Relaxed structures: Im-3m Na(110) on P4132 Mo3Al2C(110)

11 cells of Na(110) on 2 of Mo3Al2C(110), with [1-13] along [001]; the film is strained by −1.3% and −1.3% in the plane and +1.4% along its normal. The learned potential PET-MAD placed the film on the substrate, for up to three pairs of terminations. DFT then relaxed up to 6 Å on each side of the interface, with the rest of the substrate held and the rest of the film rigid, and the same atoms of each slab alone.

The interface (Al48C24Mo72Na44), relaxed in r2SCAN+rVV10:
188
Lattice="6.8465 0 0 0 19.3648 0 0 0 38.4" pbc="T T F"
Al 6.145 4.744 6.923
Al 5.853 7.409 6.92
Al 6.145 14.426 6.923
Al 5.853 17.091 6.92
Mo 4.864 0.359 7.284
Mo 0.249 2.083 7.276
Mo 4.864 10.041 7.284
Mo 0.249 11.765 7.276
Al 3.029 2.424 7.867
Al 2.086 9.668 7.866
Al 3.029 12.107 7.867
Al 2.086 19.35 7.866
Mo 3.639 5.157 8.038
Mo 1.493 6.935 8.036
Mo 3.639 14.839 8.038
Mo 1.493 16.617 8.036
Al 1.228 4.218 8.569
Al 3.908 7.885 8.562
Al 1.228 13.9 8.569
Al 3.908 17.567 8.562
C 6.001 1.196 8.717
C 6.001 10.879 8.717
Mo 5.482 3.271 9.131
Mo 5.482 12.953 9.131
Mo 6.506 8.816 9.16
Mo 6.506 18.498 9.16
Mo 5.982 6.049 9.473
Mo 5.982 15.732 9.473
Mo 4.253 0.754 9.871
Mo 0.875 1.663 9.886
C 4.273 4.843 9.935
C 0.869 7.24 9.934
Mo 4.253 10.436 9.871
Mo 0.875 11.346 9.886
C 4.273 14.525 9.935
C 0.869 16.922 9.934
Mo 2.575 6.049 10.421
Mo 2.575 15.732 10.421
Mo 3.098 3.241 10.743
Mo 2.041 8.855 10.738
Mo 3.098 12.923 10.743
Mo 2.041 18.538 10.738
C 2.567 1.209 11.098
Al 0.487 4.178 11.08
Al 4.65 7.926 11.078
C 2.567 10.891 11.098
Al 0.487 13.86 11.08
Al 4.65 17.609 11.078
Al 6.379 -0.002 11.763
Al 5.602 2.423 11.76
Al 6.379 9.681 11.763
Al 5.602 12.106 11.76
Mo 4.798 5.234 11.956
Mo 0.334 6.876 11.952
Mo 4.798 14.916 11.956
Mo 0.334 16.558 11.952
Mo 3.755 0.37 12.679
Mo 1.38 2.05 12.679
Mo 3.755 10.053 12.679
Mo 1.38 11.732 12.679
Al 2.169 4.841 12.873
Al 2.966 7.262 12.873
Al 2.169 14.524 12.873
Al 2.966 16.944 12.873
Al 3.881 3.067 13.519
C 5.991 6.051 13.519
Al 1.254 9.036 13.519
Al 3.881 12.75 13.519
C 5.991 15.734 13.519
Al 1.254 18.718 13.519
Mo 6.515 4.001 13.89
Mo 5.467 8.102 13.89
Mo 6.515 13.684 13.89
Mo 5.467 17.784 13.89
Mo 5.991 1.21 14.26
Mo 5.991 10.893 14.26
C 4.279 0 14.729
C 0.856 2.421 14.729
Mo 4.279 5.582 14.729
Mo 0.856 6.521 14.729
C 4.279 9.682 14.729
C 0.856 12.103 14.729
Mo 4.279 15.264 14.729
Mo 0.856 16.203 14.729
Mo 2.567 1.21 15.199
Mo 2.567 10.893 15.199
Mo 2.031 4.013 15.547
Mo 3.095 8.096 15.532
Mo 2.039 13.688 15.532
Mo 3.103 17.772 15.545
Al 4.681 3.083 15.93
Al 0.443 9.016 15.923
Al 4.691 12.768 15.923
Al 0.454 18.704 15.929
C 2.571 6.053 15.96
C 2.563 15.731 15.958
Al 6.354 4.852 16.616
Al 5.609 7.253 16.612
Al 6.372 14.532 16.61
Al 5.628 16.933 16.613
Mo 4.802 0.43 16.787
Mo 0.333 1.993 16.787
Mo 4.799 10.117 16.778
Mo 0.335 11.668 16.777
Mo 1.382 6.859 17.54
Mo 3.751 14.925 17.539
Al 2.94 2.434 17.631
Mo 3.728 5.229 17.558
Al 2.188 9.666 17.613
Al 2.946 12.118 17.612
Mo 1.406 16.555 17.555
Al 2.195 19.353 17.63
Al 1.194 4.175 18.335
Al 3.915 7.922 18.331
Al 1.221 13.863 18.327
Al 3.938 17.611 18.328
C 5.992 1.211 18.495
C 5.989 10.891 18.513
Mo 5.404 3.199 18.716
Mo 6.561 8.911 18.702
Mo 5.418 12.871 18.7
Mo 6.579 18.587 18.712
Mo 5.96 6.064 19.229
Mo 6.019 15.72 19.222
Mo 4.146 0.752 19.508
Mo 0.992 1.669 19.507
Mo 4.104 10.432 19.456
Mo 1.028 11.353 19.453
C 0.791 7.317 19.645
C 4.344 14.466 19.645
C 4.315 4.793 19.688
C 0.819 16.988 19.682
Mo 2.543 6.065 19.839
Mo 2.595 15.721 19.838
Mo 3.024 3.235 20.131
Mo 2.067 8.895 20.132
Mo 3.067 12.889 20.13
Mo 2.11 18.547 20.126
Al 4.635 8.016 20.749
Al 0.492 13.77 20.74
Al 4.65 17.587 20.74
C 2.57 1.206 20.821
Al 0.497 4.195 20.756
C 2.564 10.893 20.811
Na 5.992 10.902 22.024
Na 5.144 2.544 22.185
Na 0.42 7.001 22.229
Na 4.709 14.787 22.231
Na 6.819 19.281 22.167
Na 4.077 5.533 22.443
Na 0.965 16.288 22.386
Na 1.731 2.596 22.947
Na 3.414 19.11 22.939
Na 3.009 9.388 22.993
Na 2.106 12.462 22.993
Na 6.05 4.721 25.272
Na 5.223 8.181 25.309
Na 6.835 13.776 25.342
Na 6.145 17.252 25.373
Na 3.171 15.293 25.548
Na 5.997 1.307 25.59
Na 2.011 6.842 25.609
Na 0.974 10.323 25.734
Na 4.183 11.684 25.699
Na 2.751 3.3 25.847
Na 2.523 18.913 25.91
Na 1.045 0.493 28.626
Na 4.157 2.253 28.626
Na 0.422 4.014 28.626
Na 3.534 5.774 28.626
Na 6.646 7.535 28.626
Na 2.912 9.295 28.626
Na 6.024 11.056 28.626
Na 2.289 12.816 28.626
Na 5.401 14.576 28.626
Na 1.667 16.337 28.626
Na 4.779 18.097 28.626
Na 6.024 1.369 31.621
Na 2.29 3.13 31.621
Na 5.402 4.89 31.621
Na 1.667 6.65 31.621
Na 4.779 8.411 31.621
Na 1.045 10.171 31.621
Na 4.157 11.932 31.621
Na 0.422 13.692 31.621
Na 3.534 15.453 31.621
Na 6.646 17.213 31.621
Na 2.912 18.973 31.621

The strained slab of Im-3m Na(110) alone (Na44), relaxed in r2SCAN+rVV10:
44
Lattice="6.8465 0 0 0 19.3648 0 0 0 22.4" pbc="T T F"
Na 1.049 0.486 6.706
Na 4.161 2.247 6.706
Na 0.427 4.007 6.706
Na 3.539 5.768 6.706
Na 6.651 7.528 6.706
Na 2.916 9.288 6.706
Na 6.028 11.049 6.706
Na 2.294 12.809 6.706
Na 5.406 14.57 6.706
Na 1.672 16.33 6.706
Na 4.784 18.09 6.706
Na 6.028 1.366 9.704
Na 2.294 3.127 9.704
Na 5.406 4.887 9.704
Na 1.672 6.648 9.704
Na 4.784 8.408 9.704
Na 1.049 10.169 9.704
Na 4.161 11.929 9.704
Na 0.427 13.689 9.704
Na 3.539 15.45 9.704
Na 6.651 17.21 9.704
Na 2.916 18.971 9.704
Na 1.05 0.491 12.699
Na 4.162 2.252 12.699
Na 0.428 4.012 12.699
Na 3.54 5.773 12.699
Na 6.652 7.533 12.699
Na 2.917 9.294 12.699
Na 6.03 11.054 12.699
Na 2.295 12.815 12.699
Na 5.407 14.575 12.699
Na 1.673 16.335 12.699
Na 4.785 18.096 12.699
Na 6.03 1.368 15.694
Na 2.295 3.128 15.694
Na 5.407 4.889 15.694
Na 1.673 6.649 15.694
Na 4.785 8.409 15.694
Na 1.05 10.17 15.694
Na 4.162 11.93 15.694
Na 0.428 13.691 15.694
Na 3.54 15.451 15.694
Na 6.652 17.212 15.694
Na 2.918 18.972 15.694

The interface (Al48C24Mo72Na44), relaxed in r2SCAN+rVV10:
188
Lattice="6.8465 0 0 0 19.3648 0 0 0 38.4" pbc="T T F"
Al 2.994 2.52 6.891
Al 2.128 9.587 6.884
Al 2.994 12.203 6.891
Al 2.128 19.269 6.884
Mo 3.496 5.152 6.993
Mo 1.631 6.952 6.991
Mo 3.496 14.834 6.993
Mo 1.631 16.635 6.991
Al 1.03 4.254 7.333
Al 4.095 7.85 7.341
Al 1.03 13.937 7.333
Al 4.095 17.532 7.341
C 5.988 1.204 7.928
C 5.988 10.886 7.928
Mo 5.462 3.198 8.163
Mo 6.521 8.898 8.165
Mo 5.462 12.88 8.163
Mo 6.521 18.58 8.165
Mo 5.983 6.046 8.321
Mo 5.983 15.729 8.321
Mo 4.113 0.723 8.583
Mo 1.008 1.7 8.594
Mo 4.113 10.405 8.583
Mo 1.008 11.382 8.594
C 4.271 4.857 8.813
C 0.863 7.227 8.81
C 4.271 14.539 8.813
C 0.863 16.91 8.81
Mo 2.574 6.052 9.345
Mo 2.574 15.735 9.345
Mo 3.139 3.249 9.669
Mo 1.997 8.846 9.664
Mo 3.139 12.932 9.669
Mo 1.997 18.529 9.664
Al 0.513 4.152 9.944
Al 4.627 7.955 9.944
Al 0.513 13.835 9.944
Al 4.627 17.637 9.944
C 2.566 1.209 9.961
C 2.566 10.891 9.961
Al 5.602 2.434 10.676
Al 6.38 9.674 10.676
Al 5.602 12.116 10.676
Al 6.38 19.356 10.676
Mo 4.812 5.243 10.832
Mo 0.321 6.868 10.826
Mo 4.812 14.925 10.832
Mo 0.321 16.55 10.826
Mo 3.771 0.411 11.527
Mo 1.364 2.012 11.528
Mo 3.771 10.094 11.527
Mo 1.364 11.694 11.528
Al 2.157 4.836 11.78
Al 2.98 7.268 11.781
Al 2.157 14.518 11.78
Al 2.98 16.95 11.781
Al 3.881 3.067 12.393
C 5.991 6.051 12.393
Al 1.254 9.036 12.393
Al 3.881 12.75 12.393
C 5.991 15.734 12.393
Al 1.254 18.718 12.393
Mo 6.515 4.001 12.764
Mo 5.467 8.102 12.764
Mo 6.515 13.684 12.764
Mo 5.467 17.784 12.764
Mo 5.991 1.21 13.134
Mo 5.991 10.893 13.134
C 4.279 0 13.604
C 0.856 2.421 13.604
Mo 4.279 5.582 13.604
Mo 0.856 6.521 13.604
C 4.279 9.682 13.604
C 0.856 12.103 13.604
Mo 4.279 15.264 13.604
Mo 0.856 16.203 13.604
Mo 2.567 1.21 14.073
Mo 2.567 10.893 14.073
Mo 2.043 4.001 14.444
Mo 3.091 8.102 14.444
Mo 2.043 13.684 14.444
Mo 3.091 17.784 14.444
Al 4.678 3.067 14.814
C 2.567 6.051 14.814
Al 0.457 9.036 14.814
Al 4.678 12.75 14.814
C 2.567 15.734 14.814
Al 0.457 18.718 14.814
Al 6.381 4.83 15.455
Al 5.577 7.28 15.464
Al 6.402 14.505 15.463
Al 5.601 16.956 15.454
Mo 4.796 0.403 15.657
Mo 0.338 2.021 15.656
Mo 4.795 10.088 15.669
Mo 0.341 11.696 15.67
Mo 3.704 5.248 16.432
Mo 1.397 6.84 16.397
Mo 3.744 14.947 16.393
Mo 1.427 16.537 16.429
Al 2.95 2.434 16.537
Al 2.183 19.354 16.538
Al 2.185 9.665 16.559
Al 2.958 12.116 16.564
C 5.992 1.208 17.208
C 5.991 10.892 17.245
Al 1.193 4.151 17.273
Al 3.932 7.931 17.319
Al 1.212 13.853 17.302
Al 3.939 17.635 17.267
Mo 5.441 3.262 17.605
Mo 6.521 8.856 17.61
Mo 5.468 12.927 17.628
Mo 6.536 18.52 17.613
Mo 6.022 6.049 17.891
Mo 5.95 15.734 17.888
C 4.275 4.907 18.429
C 0.881 7.288 18.403
C 4.251 14.486 18.404
C 0.858 16.869 18.425
Mo 4.415 0.715 18.568
Mo 0.715 1.701 18.571
Mo 4.345 10.396 18.567
Mo 0.8 11.388 18.552
Mo 3.077 3.222 19.015
Mo 2.505 6.04 18.968
Mo 2.637 15.746 18.953
Mo 2.051 18.561 19.013
Mo 2.071 8.938 19.098
Mo 3.062 12.842 19.111
C 2.565 1.208 19.3
C 2.579 10.886 19.582
Al 0.615 4.205 19.818
Al 4.523 17.582 19.808
Al 4.394 7.788 19.937
Al 0.732 13.995 19.894
Mo 0.004 6.888 20.21
Mo 5.137 14.899 20.208
Al 5.509 2.464 20.311
Mo 5.019 5.08 20.287
Al 6.39 9.558 20.288
Al 5.586 12.205 20.338
Mo 0.119 16.702 20.282
Al 6.468 19.321 20.338
Na 2.656 1.141 21.774
Na 1.44 11.34 21.829
Na 2.456 4.881 22.203
Na 2.707 16.758 22.16
Na 1.939 8.121 22.352
Na 3.515 13.619 22.526
Na 4.761 10.284 22.754
Na 6.766 14.562 22.937
Na 6.097 3.443 23.026
Na 5.441 6.872 23.019
Na 5.933 18.041 23.006
Na 2.61 10.985 25.472
Na 1.569 17.835 25.534
Na 4.546 0.513 25.61
Na 1.004 1.946 25.606
Na 3.912 4.05 25.608
Na 6.59 9.082 25.616
Na 5.792 12.51 25.615
Na 0.43 5.553 25.687
Na 3.361 7.576 25.704
Na 2.056 14.376 25.731
Na 5.096 16.108 25.716
Na 2.738 1.212 28.626
Na 5.85 2.972 28.626
Na 2.115 4.732 28.626
Na 5.228 6.493 28.626
Na 1.493 8.253 28.626
Na 4.605 10.014 28.626
Na 0.871 11.774 28.626
Na 3.983 13.534 28.626
Na 0.248 15.295 28.626
Na 3.36 17.055 28.626
Na 6.472 18.816 28.626
Na 4.605 0.327 31.622
Na 0.871 2.088 31.622
Na 3.983 3.848 31.622
Na 0.248 5.609 31.622
Na 3.36 7.369 31.622
Na 6.473 9.129 31.622
Na 2.738 10.89 31.622
Na 5.85 12.65 31.622
Na 2.116 14.411 31.622
Na 5.228 16.171 31.622
Na 1.493 17.931 31.622

The interface (Al48C24Mo72Na44), relaxed in r2SCAN+rVV10:
188
Lattice="6.8465 0 0 0 19.3648 0 0 0 38.4" pbc="T T F"
C 5.99 1.207 6.814
Al 1.242 4.086 6.792
Al 3.891 8.02 6.794
C 5.99 10.889 6.814
Al 1.242 13.768 6.792
Al 3.891 17.702 6.794
Mo 5.524 3.245 7.395
Mo 6.459 8.863 7.399
Mo 5.524 12.928 7.395
Mo 6.459 18.545 7.399
Mo 5.994 6.051 7.649
Mo 5.994 15.734 7.649
C 4.216 4.787 7.852
C 0.919 7.316 7.851
C 4.216 14.47 7.852
C 0.919 16.998 7.851
Mo 4.398 0.744 8.034
Mo 0.73 1.682 8.036
Mo 4.398 10.426 8.034
Mo 0.73 11.364 8.036
Mo 2.568 6.05 8.299
Mo 2.568 15.733 8.299
Mo 3.127 3.223 8.828
Mo 2.013 8.874 8.822
Mo 3.127 12.905 8.828
Mo 2.013 18.557 8.822
C 2.564 1.211 9.021
C 2.564 10.893 9.021
Al 0.488 4.198 9.196
Al 4.652 7.91 9.196
Al 0.488 13.881 9.196
Al 4.652 17.593 9.196
Al 6.377 -0.002 9.892
Al 5.604 2.427 9.891
Al 6.377 9.681 9.892
Al 5.604 12.109 9.891
Mo 4.811 5.228 9.982
Mo 0.325 6.886 9.981
Mo 4.811 14.911 9.982
Mo 0.325 16.568 9.981
Mo 3.74 0.426 10.739
Mo 1.392 2.001 10.738
Mo 3.74 10.109 10.739
Mo 1.392 11.683 10.738
Al 2.192 4.852 10.921
Al 2.947 7.252 10.923
Al 2.192 14.534 10.921
Al 2.947 16.935 10.923
Al 3.871 3.083 11.589
C 5.992 6.051 11.564
Al 1.267 9.024 11.589
Al 3.871 12.765 11.589
C 5.992 15.734 11.564
Al 1.267 18.706 11.589
Mo 6.515 4.001 11.943
Mo 5.467 8.102 11.943
Mo 6.515 13.684 11.943
Mo 5.467 17.784 11.943
Mo 5.991 1.21 12.313
Mo 5.991 10.893 12.313
C 4.279 0 12.783
C 0.856 2.421 12.783
Mo 4.279 5.582 12.783
Mo 0.856 6.521 12.783
C 4.279 9.682 12.783
C 0.856 12.103 12.783
Mo 4.279 15.264 12.783
Mo 0.856 16.203 12.783
Mo 2.567 1.21 13.252
Mo 2.567 10.893 13.252
Mo 2.043 4.001 13.623
Mo 3.091 8.102 13.623
Mo 2.043 13.684 13.623
Mo 3.091 17.784 13.623
Al 4.678 3.067 13.993
C 2.567 6.051 13.993
Al 0.457 9.036 13.993
Al 4.678 12.75 13.993
C 2.567 15.734 13.993
Al 0.457 18.718 13.993
Al 6.389 4.841 14.64
Al 5.592 7.262 14.64
Al 6.389 14.524 14.64
Al 5.592 16.944 14.64
Mo 4.803 0.37 14.833
Mo 0.332 2.05 14.833
Mo 4.803 10.053 14.833
Mo 0.332 11.732 14.833
Mo 3.736 5.214 15.585
Mo 1.399 6.89 15.584
Mo 3.724 14.894 15.591
Mo 1.411 16.575 15.59
Al 2.967 2.423 15.762
Al 2.168 9.68 15.762
Al 2.959 12.109 15.753
Al 2.176 19.36 15.753
C 5.996 1.21 16.392
Al 1.238 4.176 16.439
Al 3.898 7.927 16.439
C 5.984 10.894 16.394
Al 1.229 13.861 16.45
Al 3.906 17.607 16.449
Mo 5.498 3.268 16.849
Mo 6.485 8.838 16.851
Mo 5.498 12.952 16.855
Mo 6.485 18.515 16.854
Mo 5.993 6.052 17.075
Mo 5.992 15.735 17.064
C 4.293 4.869 17.612
C 0.846 7.238 17.611
C 4.288 14.559 17.606
C 0.85 16.911 17.605
Mo 4.356 0.739 17.675
Mo 0.788 1.682 17.677
Mo 4.343 10.422 17.675
Mo 0.783 11.366 17.674
Mo 2.568 6.052 18.111
Mo 2.567 15.734 18.151
Mo 3.076 3.281 18.32
Mo 2.063 8.824 18.323
Mo 3.064 12.969 18.282
Mo 2.072 18.501 18.284
C 2.569 1.203 18.726
C 2.568 10.903 18.731
Al 0.53 4.182 18.947
Al 4.608 7.924 18.946
Al 0.551 13.87 18.983
Al 4.584 17.598 18.982
Mo 4.981 5.189 19.503
Mo 0.157 6.917 19.501
Mo 4.994 14.858 19.483
Mo 0.14 16.613 19.48
Al 5.471 12.135 19.642
Al 6.51 19.334 19.641
Al 5.506 2.445 19.675
Al 6.477 9.66 19.678
Mo 3.615 0.472 20.321
Mo 1.594 1.999 20.34
Mo 3.542 10.106 20.344
Mo 1.518 11.631 20.323
Al 2.525 4.682 20.591
Al 2.618 7.413 20.593
Al 2.647 14.195 20.64
Al 2.491 17.262 20.639
Na 6.592 14.177 22.145
Na 5.417 17.339 22.14
Na 6.745 4.54 22.167
Na 5.26 7.609 22.151
Na 6.306 1.103 22.643
Na 3.691 2.889 22.592
Na 1.463 9.184 22.613
Na 5.705 11.04 22.65
Na 2.719 12.257 23.094
Na 2.4 19.194 23.081
Na 2.615 15.725 23.323
Na 2.641 6.02 23.61
Na 1.552 2.73 25.473
Na 3.705 9.231 25.458
Na 5.156 4.411 25.648
Na 0.053 7.445 25.635
Na 4.805 0.805 25.724
Na 0.451 11.02 25.753
Na 4.614 16.611 25.843
Na 4.173 13.011 25.909
Na 0.756 14.562 25.854
Na 1.158 18.212 25.922
Na 0.172 1.507 28.748
Na 3.907 3.268 28.748
Na 0.794 5.028 28.748
Na 4.529 6.789 28.748
Na 1.417 8.549 28.748
Na 5.151 10.31 28.748
Na 2.039 12.07 28.748
Na 5.774 13.831 28.748
Na 2.662 15.591 28.748
Na 6.396 17.351 28.748
Na 3.284 19.112 28.748
Na 5.152 0.631 31.743
Na 2.039 2.392 31.743
Na 5.774 4.152 31.743
Na 2.662 5.913 31.743
Na 6.396 7.673 31.743
Na 3.284 9.433 31.743
Na 0.172 11.194 31.743
Na 3.907 12.954 31.743
Na 0.795 14.715 31.743
Na 4.529 16.475 31.743
Na 1.417 18.236 31.743
